Relaxed structures: I41/amd Sn(110) on Fm-3m Al(111)

6 cells of Sn(110) on 12 of Al(111), with [1-10] along [01-1]; the film is strained by +2.2% and +2.0% in the plane and −1.3% along its normal. The learned potential PET-MAD placed the film on the substrate, for up to three pairs of terminations. DFT then relaxed up to 6 Å on each side of the interface, with the rest of the substrate held and the rest of the film rigid, and the same atoms of each slab alone.

The interface (Al72Sn36), relaxed in r2SCAN+rVV10:
108
Lattice="-4.219 -7.3076 0 8.4381 -4.8717 0 0 0 38.4" pbc="T T F"
Al 1.405 -8.941 7.184
Al 4.217 -8.941 7.184
Al -2.814 -6.505 7.184
Al -0.002 -6.505 7.184
Al 2.811 -6.505 7.184
Al 5.624 -6.505 7.184
Al -1.408 -4.069 7.184
Al 1.405 -4.069 7.184
Al 4.217 -4.069 7.184
Al 7.03 -4.069 7.184
Al -0.002 -1.633 7.184
Al 2.811 -1.633 7.184
Al 4.221 -10.559 9.503
Al 0.002 -8.124 9.503
Al 2.814 -8.124 9.503
Al 5.627 -8.124 9.503
Al -1.405 -5.688 9.503
Al 1.408 -5.688 9.503
Al 4.221 -5.688 9.503
Al 7.033 -5.688 9.503
Al 0.002 -3.252 9.503
Al 2.814 -3.252 9.503
Al 5.627 -3.252 9.503
Al 1.408 -0.816 9.503
Al 2.813 -9.743 11.799
Al -1.406 -7.308 11.799
Al 1.406 -7.308 11.799
Al 4.219 -7.308 11.799
Al -2.813 -4.872 11.799
Al 0 -4.872 11.799
Al 2.813 -4.872 11.799
Al 5.625 -4.872 11.799
Al -1.406 -2.436 11.799
Al 1.406 -2.436 11.799
Al 4.219 -2.436 11.799
Al 0 0 11.799
Al 1.406 -8.931 14.096
Al 4.219 -8.931 14.096
Al -2.813 -6.496 14.096
Al 0 -6.496 14.096
Al 2.813 -6.496 14.096
Al 5.625 -6.496 14.096
Al -1.406 -4.06 14.096
Al 1.406 -4.06 14.096
Al 4.219 -4.06 14.096
Al 7.032 -4.06 14.096
Al 0 -1.624 14.096
Al 2.813 -1.624 14.096
Al 4.228 -10.553 16.379
Al 1.424 -10.546 16.364
Al -0.001 -8.119 16.365
Al 2.826 -8.122 16.402
Al 5.629 -8.111 16.375
Al -1.393 -5.687 16.391
Al 1.41 -5.684 16.367
Al 4.227 -5.689 16.366
Al 7.048 -5.686 16.411
Al 2.829 -3.254 16.383
Al 0.003 -3.245 16.379
Al 1.398 -0.815 16.382
Al 0.021 -9.706 18.686
Al -1.44 -7.329 18.711
Al 1.385 -7.287 18.694
Al -2.796 -4.864 18.691
Al 2.795 -4.912 18.699
Al -0.011 -4.811 18.716
Al 5.606 -4.84 18.668
Al 1.459 -2.471 18.703
Al 4.213 -12.142 18.808
Al 2.797 -9.746 18.781
Al 4.236 -7.3 18.771
Al 7.013 -7.298 18.79
Sn -0.2 -6.372 21.11
Sn 3.148 -3.484 21.119
Sn 2.585 -8.054 21.166
Sn 0.312 -1.716 21.156
Sn 5.326 -9.73 21.427
Sn 5.979 -5.208 21.36
Sn 0.408 -9.045 23.148
Sn -2.345 -7.416 23.184
Sn 3.853 -6.213 23.235
Sn 1.136 -4.576 23.168
Sn -1.635 -2.985 23.188
Sn 3.151 -10.691 23.267
Sn 3.96 -8.515 25.222
Sn 1.108 -6.908 25.21
Sn 7.503 -5.709 25.227
Sn 4.62 -4.058 25.22
Sn 1.834 -2.47 25.241
Sn -1.678 -5.301 25.254
Sn 2.081 -9.834 27.24
Sn -0.732 -8.21 27.24
Sn 5.597 -6.992 27.24
Sn -3.545 -6.586 27.24
Sn 2.784 -5.368 27.24
Sn -0.029 -3.744 27.24
Sn 5.246 -9.224 29.331
Sn 2.433 -7.6 29.331
Sn -0.38 -5.976 29.331
Sn 5.949 -4.758 29.331
Sn 3.136 -3.134 29.331
Sn 0.324 -1.51 29.331
Sn 3.497 -10.661 31.272
Sn 0.684 -9.037 31.272
Sn -2.129 -7.413 31.272
Sn 4.2 -6.195 31.272
Sn 1.387 -4.571 31.272
Sn -1.425 -2.947 31.272

The strained slab of I41/amd Sn(110) alone (Sn36), relaxed in r2SCAN+rVV10:
36
Lattice="-4.219 -7.3076 0 8.4381 -4.8717 0 0 0 24" pbc="T T F"
Sn 4.727 -8.348 6.935
Sn 1.913 -6.724 6.936
Sn -0.899 -5.1 6.936
Sn 5.429 -3.881 6.935
Sn 2.615 -2.257 6.936
Sn -0.196 -0.633 6.935
Sn 3.566 -10.336 8.833
Sn 0.753 -8.713 8.834
Sn -2.06 -7.089 8.834
Sn 4.272 -5.872 8.833
Sn 1.459 -4.248 8.834
Sn -1.353 -2.624 8.834
Sn 3.325 -7.821 10.982
Sn 0.512 -6.197 10.983
Sn 6.84 -4.979 10.982
Sn -2.3 -4.573 10.983
Sn 4.028 -3.356 10.982
Sn 1.215 -1.731 10.983
Sn 1.97 -9.686 12.991
Sn -0.843 -8.062 12.991
Sn 5.486 -6.844 12.991
Sn -3.656 -6.438 12.991
Sn 2.673 -5.22 12.991
Sn -0.14 -3.596 12.991
Sn 5.135 -9.076 15.082
Sn 2.322 -7.452 15.082
Sn -0.491 -5.829 15.082
Sn 5.838 -4.611 15.082
Sn 3.025 -2.987 15.082
Sn 0.212 -1.363 15.082
Sn 3.386 -10.513 17.023
Sn 0.573 -8.889 17.023
Sn -2.24 -7.265 17.023
Sn 4.089 -6.047 17.023
Sn 1.276 -4.424 17.023
Sn -1.536 -2.8 17.023
